Relaxed structures from a DFT study of these cases:
- CdZrO3 (R3c)
- perovskite CdZrO3; stress-free
- ilmenite-type CdZrO3; stress-free
- 4H hexagonal CdZrO3; stress-free
- defect-pyrochlore CdZrO3; stress-free

They can include metastable forms, forms that only their symmetry keeps from distorting, and reference structures, such as a clean host or a free molecule. Many lattices were held, and may come from another functional. Learned potentials proposed many of the starting structures, and made any amorphous part.

A crystal, started in the perovskite structure (CdZrO3), relaxed in PBEsol with the lattice free:
{"group": "R3c", "cell": {"a": 5.541, "c": 14.489}, "sites": [["Cd", "6a", 0, 0, 0.0313], ["O", "18b", 0.0609, 0.3469, 0.8269], ["Zr", "6a", 0, 0, 0.256]]}

A crystal, started in the perovskite structure (CdZrO3), relaxed in r2SCAN+rVV10 with the lattice free:
{"group": "R3c", "cell": {"a": 5.559, "c": 14.446}, "sites": [["Cd", "6a", 0, 0, 0.0304], ["O", "18b", 0.0613, 0.3471, 0.8271], ["Zr", "6a", 0, 0, 0.2563]]}

A crystal, started in the perovskite structure (CdZrO3), relaxed in LDA with the lattice free:
{"group": "R3c", "cell": {"a": 5.494, "c": 14.371}, "sites": [["Cd", "6a", 0, 0, 0.0149], ["O", "18b", 0.0595, 0.3483, 0.8096], ["Zr", "6a", 0, 0, 0.239]]}

A crystal, started in the ilmenite structure (CdZrO3), relaxed in PBEsol with the lattice free:
{"group": "R-3", "cell": {"a": 5.535, "c": 14.821}, "sites": [["Cd", "6c", 0, 0, 0.3639], ["O", "18f", 0.0225, 0.6395, 0.4229], ["Zr", "6c", 0, 0, 0.1484]]}

A crystal, started in the ilmenite structure (CdZrO3), loosely relaxed in r2SCAN+rVV10 with the lattice free:
{"group": "R-3", "cell": {"a": 5.547, "c": 14.815}, "sites": [["Cd", "6c", 0, 0, 0.364], ["O", "18f", 0.0226, 0.6391, 0.4227], ["Zr", "6c", 0, 0, 0.1478]]}

A crystal, started in the ilmenite structure (CdZrO3), loosely relaxed in LDA with the lattice free:
{"group": "R-3", "cell": {"a": 5.494, "c": 14.613}, "sites": [["Cd", "6c", 0, 0, 0.364], ["O", "18f", 0.0238, 0.6412, 0.4225], ["Zr", "6c", 0, 0, 0.1478]]}

A crystal, started in the hexagonal perovskite structure (4 Cd, 12 O and 4 Zr atoms), relaxed in PBEsol with the lattice free:
20
Lattice="2.8205 4.9111 0.0067 5.6158 0.014 -0.0376 0.0757 -0.0652 -10.1974" pbc="T T T"
Zr 2.85 1.543 -9.529
Cd 2.888 4.806 -8.773
O 4.391 1.503 -8.051
O 2.105 2.903 -8.001
O 2.088 0.27 -7.938
Cd 5.66 3.188 -7.457
Zr 2.916 1.597 -6.419
O 4.261 2.886 -5.624
O 1.415 2.187 -5.211
O 3.346 0.128 -5.131
Zr 5.665 3.3 -4.252
Cd 2.767 1.594 -3.258
O 4.853 1.945 -2.73
O 4.794 4.555 -2.663
O 7.141 3.279 -2.614
Cd 5.569 0.015 -1.912
Zr 5.577 3.255 -1.146
O 6.505 1.62 -0.252
O 3.726 3.216 -0.214
O 6.458 4.889 -0.245

A crystal, started in the hexagonal perovskite structure (4 Cd, 12 O and 4 Zr atoms), loosely relaxed in r2SCAN+rVV10 with the lattice free:
20
Lattice="2.8308 4.9146 0.0018 5.6238 0.0213 -0.0455 0.0901 -0.0632 -10.1862" pbc="T T T"
Zr 2.884 1.545 -9.522
Cd 2.923 4.811 -8.762
O 4.42 1.509 -8.029
O 2.13 2.906 -8.013
O 2.118 0.263 -7.938
Cd 5.695 3.186 -7.429
Zr 2.924 1.608 -6.416
O 4.211 2.945 -5.594
O 1.353 2.169 -5.272
O 3.369 0.149 -5.111
Zr 5.665 3.31 -4.257
Cd 2.782 1.598 -3.26
O 4.873 1.949 -2.733
O 4.811 4.566 -2.66
O 7.162 3.283 -2.638
Cd 5.58 0.015 -1.915
Zr 5.602 3.259 -1.152
O 6.53 1.617 -0.264
O 6.507 4.894 -0.259
O 3.748 3.219 -0.222

A crystal, started in the hexagonal perovskite structure (4 Cd, 12 O and 4 Zr atoms), loosely relaxed in LDA with the lattice free:
20
Lattice="2.803 4.8597 0.0006 5.5647 0.0233 -0.055 0.1071 -0.0703 -10.1137" pbc="T T T"
Zr 2.874 1.511 -9.463
Cd 2.918 4.745 -8.709
O 4.396 1.48 -7.981
O 2.121 2.865 -7.972
O 2.12 0.244 -7.883
Cd 5.66 3.135 -7.374
Zr 2.909 1.588 -6.382
O 4.201 2.91 -5.594
O 1.364 2.201 -5.255
O 3.31 0.181 -5.029
Zr 5.604 3.274 -4.225
Cd 2.75 1.577 -3.243
O 4.819 1.926 -2.723
O 7.093 3.236 -2.625
O 4.757 4.515 -2.635
Cd 5.518 0.012 -1.901
Zr 5.542 3.217 -1.145
O 6.454 1.577 -0.273
O 6.454 4.834 -0.27
O 3.707 3.185 -0.221

A crystal, started in the pyrochlore structure (CdZrO3), relaxed in PBEsol with the lattice free:
{"group": "Fd-3m", "origin": 2, "cell": {"a": 10.41}, "sites": [["Cd", "16c", 0, 0, 0], ["O", "48f", 0.0945, 0.375, 0.875], ["Zr", "16d", 0, 0, 0.5]]}

A crystal, started in the pyrochlore structure (CdZrO3), loosely relaxed in r2SCAN+rVV10 with the lattice free:
{"group": "Fd-3m", "origin": 2, "cell": {"a": 10.418}, "sites": [["Cd", "16c", 0, 0, 0], ["O", "48f", 0.0946, 0.375, 0.875], ["Zr", "16d", 0, 0, 0.5]]}

A crystal, started in the pyrochlore structure (CdZrO3), loosely relaxed in LDA with the lattice free:
{"group": "Fd-3m", "origin": 2, "cell": {"a": 10.306}, "sites": [["Cd", "16c", 0, 0, 0], ["O", "48f", 0.0961, 0.375, 0.875], ["Zr", "16d", 0, 0, 0.5]]}
